Relaxed structures: P-6m2 WN(10-10) on Fm-3m Li3Sb(100)

5 cells of WN(10-10) on 2 of Li3Sb(100), with [1-21-6] along [001]; the film is strained by +2.6% and +1.1% in the plane and −1.1% along its normal. The learned potential PET-MAD placed the film on the substrate, for up to three pairs of terminations. DFT then relaxed up to 6 Å on each side of the interface, with the rest of the substrate held and the rest of the film rigid, and the same atoms of each slab alone.

The interface (42 Li, 25 N, 14 Sb and 25 W atoms), relaxed in r2SCAN+rVV10:
106
Lattice="4.6144 4.6144 0 -4.6144 4.6144 0 0 0 48" pbc="T T F"
Li 0.005 2.277 6.577
Li 0.005 6.891 6.577
Sb -2.305 2.324 7.958
Sb 2.309 2.324 7.958
Li 0.004 4.6 8.266
Li 0.004 9.214 8.266
Li -2.304 4.622 9.614
Li 2.311 4.622 9.614
Li 0.002 2.304 9.652
Li 0.002 6.919 9.652
Li -2.305 2.307 11.234
Li -2.305 6.921 11.234
Sb -0.002 4.614 11.257
Sb 4.612 4.614 11.257
Li 0 2.307 12.842
Li -2.307 4.614 12.842
Li 2.307 4.614 12.842
Li 0 6.921 12.842
Li 0 0 14.474
Sb -2.307 2.307 14.474
Sb 2.307 2.307 14.474
Li 0 4.614 14.474
Li 0 2.307 16.105
Li -2.307 4.614 16.105
Li 2.307 4.614 16.105
Li 0 6.921 16.105
Sb 0 0 17.737
Li -2.307 2.307 17.737
Li 2.307 2.307 17.737
Sb 0 4.614 17.737
Li 0 2.307 19.368
Li -2.307 4.614 19.368
Li 2.307 4.614 19.368
Li 0 6.921 19.368
Li 0 0 21
Sb -2.307 2.307 21
Sb 2.307 2.307 21
Li 0 4.614 21
Li 0 2.307 22.631
Li -2.307 4.614 22.631
Li 2.307 4.614 22.631
Li 0 6.921 22.631
Sb -4.598 4.616 24.215
Sb -0.02 4.613 24.253
Li -2.28 6.878 24.346
Li -2.262 2.337 24.369
Li 2.322 4.584 25.803
Li 0.064 2.27 25.929
Li -2.36 4.634 25.948
Li 0.016 6.965 25.899
Sb -2.246 2.25 27.436
Li 0.039 4.688 27.401
Sb -2.261 6.964 27.556
Li 4.363 4.552 27.653
Li -0.082 2.421 29.218
Li 0.5 6.816 29.408
N -0.638 2.675 31.123
N -3.461 3.559 31.116
N 0.249 5.505 31.102
N 3.02 4.521 31.162
N -2.538 6.362 31.172
W 0.25 0.823 31.876
W 1.198 3.594 31.868
W -1.607 4.538 31.857
W 2.099 6.358 31.866
W -0.685 7.305 31.892
N 0.706 2.214 33.514
N -2.05 3.131 33.489
N 1.627 4.987 33.507
N -1.125 5.921 33.511
N -0.206 8.668 33.526
W -0.221 4.066 34.244
W -2.959 4.981 34.248
W -1.131 1.291 34.265
W 2.544 3.143 34.274
W 0.725 6.831 34.272
N -0.671 2.676 35.914
N -3.44 3.599 35.914
N 3.021 4.522 35.914
N 0.252 5.445 35.914
N -2.517 6.367 35.914
W 0.252 0.83 36.718
W 1.175 3.598 36.718
W -1.594 4.521 36.718
W 2.097 6.367 36.718
W -0.671 7.29 36.718
N 0.714 2.218 38.337
N -2.055 3.141 38.337
N 1.637 4.987 38.337
N -1.132 5.91 38.337
N -0.209 8.678 38.337
W -1.133 1.294 39.173
W 2.558 3.14 39.173
W -0.211 4.063 39.173
W -2.979 4.986 39.173
W 0.712 6.832 39.173
N -0.669 2.679 40.813
N -3.437 3.602 40.813
N 3.023 4.525 40.813
N 0.254 5.448 40.813
N -2.515 6.371 40.813
W 0.253 0.832 41.488
W 1.176 3.6 41.488
W -1.592 4.523 41.488
W 2.099 6.369 41.488
W -0.669 7.292 41.488

The strained slab of P-6m2 WN(10-10) alone (25 N and 25 W atoms), relaxed in r2SCAN+rVV10:
50
Lattice="4.6144 4.6144 0 -4.6144 4.6144 0 0 0 24" pbc="T T F"
N -0.65 2.67 6.83
N -3.419 3.592 6.83
N 3.041 4.515 6.83
N 0.272 5.438 6.83
N -2.496 6.361 6.829
W 0.272 0.824 7.522
W 1.195 3.592 7.522
W -1.574 4.515 7.522
W 2.118 6.361 7.522
W -0.651 7.284 7.522
N 0.733 2.209 9.167
N -2.036 3.131 9.167
N 1.656 4.977 9.167
N -1.113 5.9 9.167
N -0.19 8.669 9.167
W -1.112 1.287 9.916
W 2.579 3.132 9.916
W -0.189 4.055 9.916
W -2.958 4.978 9.916
W 0.733 6.824 9.916
N -0.651 2.669 11.571
N -3.42 3.592 11.571
N 3.04 4.514 11.571
N 0.272 5.437 11.571
N -2.497 6.36 11.571
W 0.271 0.822 12.374
W 1.194 3.591 12.374
W -1.575 4.514 12.374
W 2.117 6.36 12.374
W -0.652 7.282 12.374
N 0.733 2.211 13.993
N -2.035 3.134 13.993
N 1.656 4.98 13.993
N -1.112 5.903 13.993
N -0.189 8.671 13.993
W -1.114 1.287 14.83
W 2.578 3.133 14.83
W -0.191 4.056 14.83
W -2.96 4.979 14.83
W 0.732 6.824 14.83
N -0.649 2.672 16.47
N -3.418 3.595 16.47
N 3.042 4.518 16.47
N 0.274 5.44 16.47
N -2.495 6.363 16.47
W 0.273 0.825 17.144
W 1.196 3.593 17.144
W -1.573 4.516 17.144
W 2.119 6.362 17.144
W -0.65 7.285 17.144
